Relaxed structures: I4/mmm ZrAl3(001) on P4/mmm MnAl(001)

1 cell of ZrAl3(001) on 2 of MnAl(001), with [100] along [110]; the film is strained by −1.2% and −1.2% in the plane and +0.8% along its normal. The learned potential PET-MAD placed the film on the substrate, for up to three pairs of terminations. DFT then relaxed up to 6 Å on each side of the interface, with the rest of the substrate held and the rest of the film rigid, and the same atoms of each slab alone.

The interface (20 Al, 8 Mn and 4 Zr atoms), relaxed in r2SCAN+rVV10:
32
Lattice="2.7903 2.7903 0 -2.7903 2.7903 0 0 0 43.2" pbc="T T F"
Al -1.395 1.395 7.086
Al 1.395 1.395 7.086
Mn 0 0 8.846
Mn 0 2.79 8.846
Al -1.395 1.395 10.606
Al 1.395 1.395 10.606
Mn 0 0 12.366
Mn 0 2.79 12.366
Al -1.395 1.395 14.127
Al 1.395 1.395 14.127
Mn 0.001 2.791 15.913
Mn 2.789 2.79 15.861
Al -1.395 1.396 17.642
Al 1.395 1.395 17.642
Mn 0.002 2.792 19.343
Mn 2.789 2.788 19.45
Al -1.394 1.396 21.155
Al 1.395 1.395 21.155
Al 0.001 2.79 23.277
Zr -2.789 2.79 23.355
Al -1.394 1.395 25.422
Al -1.394 4.185 25.422
Zr -2.789 2.79 27.478
Al 0.001 2.79 27.577
Al -1.393 1.398 29.743
Al -1.393 4.186 29.739
Al -2.789 2.79 31.849
Zr 0.003 2.789 32.009
Al -1.394 1.397 34.038
Al 1.397 1.399 34.039
Zr -0.002 2.791 36.005
Al 2.786 2.793 36.16

The strained slab of I4/mmm ZrAl3(001) alone (12 Al and 4 Zr atoms), relaxed in r2SCAN+rVV10:
16
Lattice="2.7903 2.7903 0 -2.7903 2.7903 0 0 0 28" pbc="T T F"
Al -1.39 1.393 6.523
Al -1.39 4.184 6.524
Al 0.005 2.789 8.632
Zr -2.785 2.789 8.686
Al -1.39 1.393 10.775
Al -1.39 4.184 10.775
Zr -2.784 2.789 12.816
Al 0.005 2.789 12.915
Al -1.389 1.397 15.081
Al -1.389 4.184 15.077
Al -2.784 2.789 17.187
Zr 0.007 2.788 17.347
Al -1.39 1.395 19.376
Al -1.389 4.188 19.377
Zr 0.002 2.79 21.343
Al 0 0.002 21.498

The interface (20 Al, 8 Mn and 4 Zr atoms), relaxed in r2SCAN+rVV10:
32
Lattice="2.7903 2.7903 0 -2.7903 2.7903 0 0 0 43.2" pbc="T T F"
Al -1.395 1.395 6.947
Al 1.395 1.395 6.947
Mn 0 0 8.708
Mn 0 2.79 8.708
Al -1.395 1.395 10.468
Al 1.395 1.395 10.468
Mn 0 0 12.228
Mn 0 2.79 12.228
Al -1.395 1.395 13.988
Al 1.395 1.395 13.988
Mn 0 0.001 15.746
Mn 0 2.791 15.746
Al -1.395 1.396 17.498
Al 1.395 1.397 17.522
Mn 0.001 0.002 19.247
Mn 0 2.792 19.247
Al -1.395 1.398 21.108
Zr 1.396 1.398 21.38
Al 0.001 0.004 23.391
Al 0.001 2.794 23.391
Zr 1.396 1.399 25.422
Al -1.394 1.399 25.572
Al 0.001 0.003 27.687
Al 0.001 2.796 27.691
Al 1.394 1.399 29.854
Zr -1.396 1.399 29.952
Al -0.002 2.792 31.993
Al 2.784 2.791 31.992
Zr -1.399 1.398 34.046
Al 1.389 1.398 34.135
Al -0.005 0.005 36.263
Al -0.003 2.794 36.261

The strained slab of I4/mmm ZrAl3(001) alone (12 Al and 4 Zr atoms), relaxed in r2SCAN+rVV10:
16
Lattice="2.7903 2.7903 0 -2.7903 2.7903 0 0 0 28" pbc="T T F"
Al -1.394 1.407 6.449
Zr 1.397 1.407 6.595
Al 0.002 0.012 8.584
Al 0.002 2.803 8.584
Zr 1.397 1.407 10.641
Al -1.393 1.407 10.73
Al 0.002 0.011 12.92
Al 0.002 2.804 12.924
Al 1.395 1.407 15.087
Zr -1.395 1.406 15.184
Al -0.005 0.009 17.225
Al -0.001 2.8 17.226
Zr -1.398 1.406 19.279
Al 1.39 1.406 19.367
Al -0.004 0.013 21.496
Al -0.002 2.801 21.493
